Relaxed structures: Cmc21 Zn2PN3(100) on R-3m KDyS2(10-14)

4 cells of Zn2PN3(100) on 3 of KDyS2(10-14), with [001] along [3-2-1-1]; the film is strained by +1.0% and −3.8% in the plane and +1.0% along its normal. The learned potential PET-MAD placed the film on the substrate, for up to three pairs of terminations. DFT then relaxed up to 6 Å on each side of the interface, with the rest of the substrate held and the rest of the film rigid, and the same atoms of each slab alone.

The interface (21 Dy, 21 K, 96 N, 32 P, 42 S and 64 Zn atoms), relaxed in r2SCAN+rVV10:
276
Lattice="4.0184 8.6279 0 -8.0367 8.6279 0 0 0 50.4" pbc="T T F"
K -4.013 5.969 6.632
K 0.005 5.969 6.632
S -6.025 8.453 6.627
S -2.007 8.453 6.627
S 2.012 8.453 6.627
K -4.013 14.597 6.632
Dy 0 1.564 7.011
S -2.008 3.482 6.979
Dy -4.018 10.192 7.011
Dy 0 10.192 7.011
S -6.026 12.11 6.979
S -2.008 12.11 6.979
S 0.001 1.685 9.656
Dy -2.01 3.602 9.728
K -6.026 7.853 9.729
K -2.007 7.853 9.729
K 2.011 7.853 9.729
S -4.018 10.313 9.656
S 0.001 10.313 9.656
Dy -6.028 12.23 9.728
Dy -2.01 12.23 9.728
S -4.019 5.452 9.907
S 0 5.452 9.907
S -4.019 14.08 9.907
S -2.009 3.582 12.505
S -6.028 12.21 12.505
S -2.009 12.21 12.505
K 0 1.142 12.686
Dy -4.018 5.456 12.686
Dy 0 5.456 12.686
K -4.018 9.77 12.686
K 0 9.77 12.686
Dy -4.018 14.084 12.686
S -6.028 7.329 12.866
S -2.009 7.329 12.866
S 2.009 7.329 12.866
S -4.018 5.454 15.439
S 0 5.454 15.439
S -4.018 14.082 15.439
K -2.009 3.013 15.62
Dy -6.028 7.327 15.62
Dy -2.009 7.327 15.62
Dy 2.009 7.327 15.62
K -6.028 11.641 15.62
K -2.009 11.641 15.62
S 0 0.573 15.8
S -4.018 9.201 15.8
S 0 9.201 15.8
S -6.028 7.325 18.373
S -2.009 7.325 18.373
S 2.009 7.325 18.373
Dy 0 0.571 18.553
K -4.018 4.885 18.553
K 0 4.885 18.553
Dy -4.018 9.199 18.553
Dy 0 9.199 18.553
K -4.018 13.513 18.553
S -2.009 2.444 18.734
S -6.028 11.072 18.734
S -2.009 11.072 18.734
S 0.018 0.555 21.305
S -3.981 9.206 21.314
S -0.057 9.207 21.31
K -6.012 6.752 21.359
Dy -2.018 2.413 21.478
K -2.01 6.688 21.508
K 1.972 6.785 21.47
Dy -6.006 11.05 21.463
Dy -2.015 11.16 21.501
S 0.011 4.246 21.632
S -4.073 12.978 21.598
S -4 4.294 21.777
S -1.98 2.292 24.193
K -3.927 8.651 24.349
S -5.874 11.127 24.313
S -2.119 11.299 24.295
S -2.157 14.984 24.267
Dy -0.01 4.155 24.379
K -0.199 8.643 24.353
Dy -4.134 13.239 24.365
S 1.73 6.22 24.507
K 0.008 0.057 24.58
S -2.054 5.92 24.593
Dy -0.079 12.956 24.658
Zn -1.625 1.828 26.631
Zn 0.741 6.026 26.633
Zn -5.083 10.82 26.603
Zn -2.73 15.136 26.599
N -0.019 4.116 26.762
Zn -1.941 4.734 26.751
N 0.85 11.689 26.837
N -3.937 13.521 26.771
N -4.809 6.145 26.885
N 2.046 8.552 26.905
N -5.995 9.096 26.851
Zn -2.446 12.212 26.867
N -3.165 10.427 26.993
N -0.876 7.114 27.078
Zn -4.428 8.031 27.182
Zn 0.17 8.689 27.263
N 0.051 1.833 28.121
P 0.555 3.442 28.128
N -5.783 12.092 28.106
P -4.843 13.51 28.133
N 2.106 6.16 28.151
P 2.611 7.786 28.199
P -6.879 9.181 28.182
N -3.753 16.373 28.196
P -4.419 5.588 28.329
P -2.514 9.898 28.335
N -0.799 10.01 28.323
P 0.119 11.438 28.259
N -2.713 5.628 28.415
P -1.769 7.041 28.394
N -2.903 8.269 28.434
N -1.02 12.64 28.376
N 0.058 4.092 29.529
N -4.014 13.558 29.528
N -5.028 6.3 29.642
N 2.065 8.387 29.612
N -6.042 9.29 29.581
N 1.065 11.398 29.574
N -3.039 10.575 29.702
Zn -1.303 1.645 29.768
Zn 0.725 5.957 29.794
N -0.899 7.107 29.752
Zn -4.998 10.988 29.777
Zn -2.98 15.264 29.787
Zn -1.882 4.444 29.856
Zn -4.413 8.168 29.926
Zn 0.124 8.816 29.922
Zn -2.401 12.442 29.884
Zn 0.577 3.413 31.37
Zn -4.455 5.572 31.416
Zn 2.591 7.71 31.411
Zn -6.877 9.216 31.395
Zn -2.432 9.877 31.441
Zn 0.192 11.39 31.391
Zn -4.847 13.519 31.377
Zn -1.845 7.035 31.458
N -0.472 1.717 31.605
N -2.505 5.166 31.614
N 1.555 6.007 31.62
N -3.463 8.172 31.639
N -0.482 9.533 31.638
N -5.51 11.658 31.61
N -1.461 12.497 31.624
N -3.493 15.963 31.606
P -1.331 1.653 32.973
N -2.448 2.912 32.978
P -1.938 4.528 32.974
N -0.25 4.538 32.971
P 0.678 5.967 32.973
N -5.272 6.695 32.971
N -0.439 7.226 32.978
P -4.345 8.124 32.973
P 0.071 8.842 32.974
N 1.76 8.852 32.971
N -5.462 9.383 32.978
P -4.952 10.999 32.974
N -3.263 11.009 32.971
P -2.336 12.438 32.973
N -3.453 13.696 32.978
P -2.943 15.313 32.974
N -0.449 1.704 34.316
N -2.491 5.196 34.327
N 1.561 6.018 34.316
N -3.462 8.175 34.316
N -0.482 9.51 34.327
N -5.505 11.667 34.327
N -1.453 12.489 34.316
N -3.495 15.981 34.327
Zn 0.58 3.418 34.532
Zn -4.443 5.575 34.532
Zn -1.823 7.057 34.535
Zn 2.589 7.732 34.532
Zn -6.846 9.214 34.535
Zn -2.433 9.889 34.532
Zn 0.186 11.371 34.535
Zn -4.837 13.528 34.535
Zn -1.32 1.667 36.115
Zn -1.93 4.492 36.118
Zn 0.689 5.981 36.115
Zn -4.334 8.138 36.115
Zn 0.079 8.806 36.118
Zn -4.944 10.963 36.118
Zn -2.324 12.452 36.115
Zn -2.935 15.277 36.118
N 0.023 4.118 36.323
N -5 6.275 36.323
N -0.951 7.095 36.332
N 2.032 8.432 36.323
N -5.974 9.252 36.332
N -2.991 10.589 36.323
N 1.058 11.408 36.332
N -3.965 13.565 36.332
N 0.063 1.833 37.68
P 0.573 3.45 37.676
P -4.45 5.606 37.676
N -2.761 5.616 37.674
N 2.073 6.147 37.68
P -1.834 7.046 37.675
P 2.582 7.764 37.676
N -2.95 8.304 37.68
P -6.857 9.203 37.675
P -2.441 9.921 37.676
N -0.752 9.93 37.674
P 0.175 11.36 37.675
N -5.775 12.087 37.674
N -0.941 12.618 37.68
P -4.847 13.517 37.675
N -3.766 16.401 37.674
N 0.021 4.117 39.029
N -5.002 6.274 39.029
N -0.951 7.096 39.019
N 2.03 8.431 39.029
N -5.974 9.253 39.019
N -2.993 10.588 39.029
N 1.058 11.41 39.019
N -3.965 13.567 39.019
Zn -1.933 4.493 39.244
Zn 0.076 8.807 39.244
Zn -4.947 10.964 39.244
Zn -2.937 15.278 39.244
Zn -1.325 1.668 39.251
Zn 0.684 5.982 39.251
Zn -4.339 8.139 39.251
Zn -2.33 12.453 39.251
Zn 0.58 3.415 40.801
Zn -4.443 5.572 40.801
Zn -1.835 7.052 40.792
Zn 2.589 7.729 40.801
Zn -6.859 9.209 40.792
Zn -2.433 9.886 40.801
Zn 0.174 11.366 40.792
Zn -4.849 13.523 40.792
N -0.455 1.71 41.04
N -2.489 5.181 41.031
N 1.554 6.024 41.04
N -3.469 8.181 41.04
N -0.479 9.495 41.031
N -5.502 11.652 41.031
N -1.46 12.495 41.04
N -3.493 15.966 41.031
P -1.319 1.655 42.413
N -2.442 2.905 42.384
P -1.944 4.528 42.411
N -0.245 4.545 42.388
P 0.69 5.969 42.413
N -5.268 6.702 42.388
N -0.433 7.219 42.384
P -4.333 8.126 42.413
P 0.065 8.842 42.411
N 1.764 8.859 42.388
N -5.456 9.376 42.384
P -4.958 10.999 42.411
N -3.259 11.016 42.388
P -2.324 12.44 42.413
N -3.446 13.69 42.384
P -2.949 15.313 42.411
Zn 0.626 3.29 43.717
Zn -4.397 5.446 43.717
Zn -1.954 7.008 43.707
Zn 2.635 7.604 43.717
Zn -6.977 9.165 43.707
Zn -2.388 9.761 43.717
Zn 0.055 11.322 43.707
Zn -4.968 13.479 43.707
N -0.477 1.708 43.778
N -2.482 5.165 43.78
N 1.532 6.022 43.778
N -3.491 8.179 43.778
N -0.473 9.479 43.78
N -5.496 11.636 43.78
N -1.482 12.493 43.778
N -3.487 15.95 43.78

The strained slab of Cmc21 Zn2PN3(100) alone (96 N, 32 P and 64 Zn atoms), relaxed in r2SCAN+rVV10:
192
Lattice="4.0184 8.6279 0 -8.0367 8.6279 0 0 0 30.24" pbc="T T F"
Zn -1.444 1.616 6.725
N 0.021 4.088 6.66
Zn -1.899 4.38 6.72
Zn 0.565 5.93 6.726
N -5.002 6.245 6.66
N -0.978 7.098 6.667
Zn -4.457 8.087 6.726
N 2.03 8.402 6.66
Zn 0.111 8.694 6.72
N -6.001 9.255 6.666
N -2.992 10.559 6.66
Zn -4.912 10.851 6.72
N 1.031 11.412 6.666
Zn -2.448 12.401 6.726
N -3.992 13.569 6.667
Zn -2.903 15.165 6.72
P 0.565 3.452 8.027
P -4.458 5.609 8.027
P -1.827 7.053 8.027
P 2.574 7.766 8.027
P -6.85 9.21 8.027
P -2.449 9.923 8.027
P 0.182 11.367 8.027
P -4.841 13.524 8.027
N 0.071 1.835 8.061
N -2.76 5.635 8.061
N 2.08 6.149 8.061
N -2.943 8.306 8.061
N -0.751 9.949 8.061
N -5.774 12.106 8.061
N -0.934 12.62 8.061
N -3.765 16.42 8.061
N 0.021 4.102 9.413
N -5.002 6.259 9.413
N -0.965 7.104 9.407
N 2.03 8.416 9.413
N -5.988 9.261 9.407
N -2.993 10.573 9.413
N 1.044 11.418 9.407
N -3.979 13.575 9.407
Zn -1.341 1.659 9.646
Zn -1.933 4.49 9.641
Zn 0.668 5.973 9.646
Zn -4.355 8.13 9.646
Zn 0.076 8.804 9.641
Zn -4.947 10.96 9.641
Zn -2.346 12.444 9.646
Zn -2.938 15.274 9.641
Zn 0.577 3.409 11.2
Zn -4.446 5.566 11.2
Zn -1.833 7.056 11.199
Zn 2.586 7.723 11.2
Zn -6.856 9.213 11.199
Zn -2.437 9.88 11.2
Zn 0.176 11.37 11.199
Zn -4.847 13.527 11.199
N -0.455 1.706 11.418
N -2.495 5.19 11.414
N 1.555 6.02 11.418
N -3.468 8.177 11.418
N -0.486 9.504 11.415
N -5.509 11.661 11.415
N -1.459 12.491 11.418
N -3.5 15.975 11.415
P -1.33 1.653 12.768
N -2.446 2.911 12.773
P -1.937 4.528 12.769
N -0.248 4.537 12.766
P 0.68 5.967 12.768
N -5.271 6.694 12.766
N -0.437 7.225 12.773
P -4.343 8.124 12.768
P 0.073 8.842 12.769
N 1.761 8.851 12.766
N -5.46 9.382 12.773
P -4.95 10.999 12.769
N -3.262 11.008 12.766
P -2.334 12.438 12.768
N -3.451 13.696 12.773
P -2.941 15.313 12.769
N -0.447 1.703 14.111
N -2.489 5.195 14.122
N 1.562 6.017 14.111
N -3.461 8.174 14.111
N -0.48 9.509 14.122
N -5.503 11.666 14.122
N -1.452 12.488 14.111
N -3.494 15.98 14.122
Zn 0.582 3.418 14.327
Zn -4.441 5.575 14.327
Zn -1.821 7.057 14.33
Zn 2.591 7.732 14.327
Zn -6.844 9.214 14.33
Zn -2.432 9.889 14.327
Zn 0.188 11.371 14.33
Zn -4.835 13.528 14.33
Zn -1.318 1.666 15.91
Zn -1.929 4.492 15.913
Zn 0.691 5.98 15.91
Zn -4.332 8.137 15.91
Zn 0.08 8.806 15.913
Zn -4.943 10.963 15.913
Zn -2.323 12.451 15.91
Zn -2.933 15.277 15.913
N 0.024 4.118 16.118
N -4.999 6.275 16.118
N -0.95 7.094 16.127
N 2.034 8.432 16.118
N -5.973 9.251 16.127
N -2.989 10.589 16.118
N 1.06 11.408 16.127
N -3.963 13.565 16.127
N 0.065 1.833 17.475
P 0.575 3.449 17.471
P -4.448 5.606 17.471
N -2.759 5.616 17.468
N 2.074 6.147 17.475
P -1.832 7.046 17.47
P 2.584 7.763 17.471
N -2.949 8.304 17.475
P -6.855 9.203 17.47
P -2.439 9.92 17.471
N -0.75 9.93 17.468
P 0.177 11.359 17.47
N -5.773 12.087 17.468
N -0.939 12.617 17.475
P -4.846 13.516 17.47
N -3.764 16.401 17.468
N 0.022 4.117 18.824
N -5.001 6.274 18.824
N -0.949 7.096 18.813
N 2.032 8.431 18.824
N -5.972 9.253 18.813
N -2.991 10.588 18.824
N 1.06 11.41 18.813
N -3.963 13.567 18.813
Zn -1.323 1.668 19.046
Zn -1.931 4.493 19.039
Zn 0.686 5.982 19.046
Zn -4.337 8.139 19.046
Zn 0.078 8.807 19.039
Zn -4.945 10.964 19.039
Zn -2.328 12.453 19.046
Zn -2.936 15.278 19.039
Zn 0.582 3.414 20.596
Zn -4.441 5.571 20.596
Zn -1.834 7.052 20.587
Zn 2.591 7.728 20.596
Zn -6.857 9.209 20.587
Zn -2.432 9.885 20.596
Zn 0.175 11.366 20.587
Zn -4.848 13.523 20.587
N -0.453 1.709 20.834
N -2.487 5.18 20.826
N 1.556 6.023 20.834
N -3.467 8.18 20.834
N -0.478 9.494 20.826
N -5.501 11.651 20.826
N -1.458 12.494 20.834
N -3.491 15.965 20.826
P -1.317 1.655 22.208
N -2.44 2.905 22.179
P -1.943 4.527 22.206
N -0.243 4.545 22.183
P 0.692 5.969 22.208
N -5.266 6.702 22.183
N -0.431 7.219 22.179
P -4.331 8.126 22.208
P 0.066 8.841 22.206
N 1.766 8.859 22.183
N -5.454 9.376 22.179
P -4.956 10.998 22.206
N -3.257 11.016 22.183
P -2.322 12.44 22.208
N -3.445 13.69 22.179
P -2.947 15.312 22.206
Zn 0.628 3.289 23.512
Zn -4.395 5.446 23.512
Zn -1.952 7.008 23.502
Zn 2.637 7.603 23.512
Zn -6.975 9.165 23.502
Zn -2.386 9.76 23.512
Zn 0.057 11.322 23.502
Zn -4.966 13.479 23.502
N -0.475 1.707 23.573
N -2.48 5.164 23.575
N 1.534 6.021 23.573
N -3.489 8.178 23.573
N -0.471 9.478 23.575
N -5.494 11.635 23.575
N -1.48 12.492 23.573
N -3.485 15.949 23.575
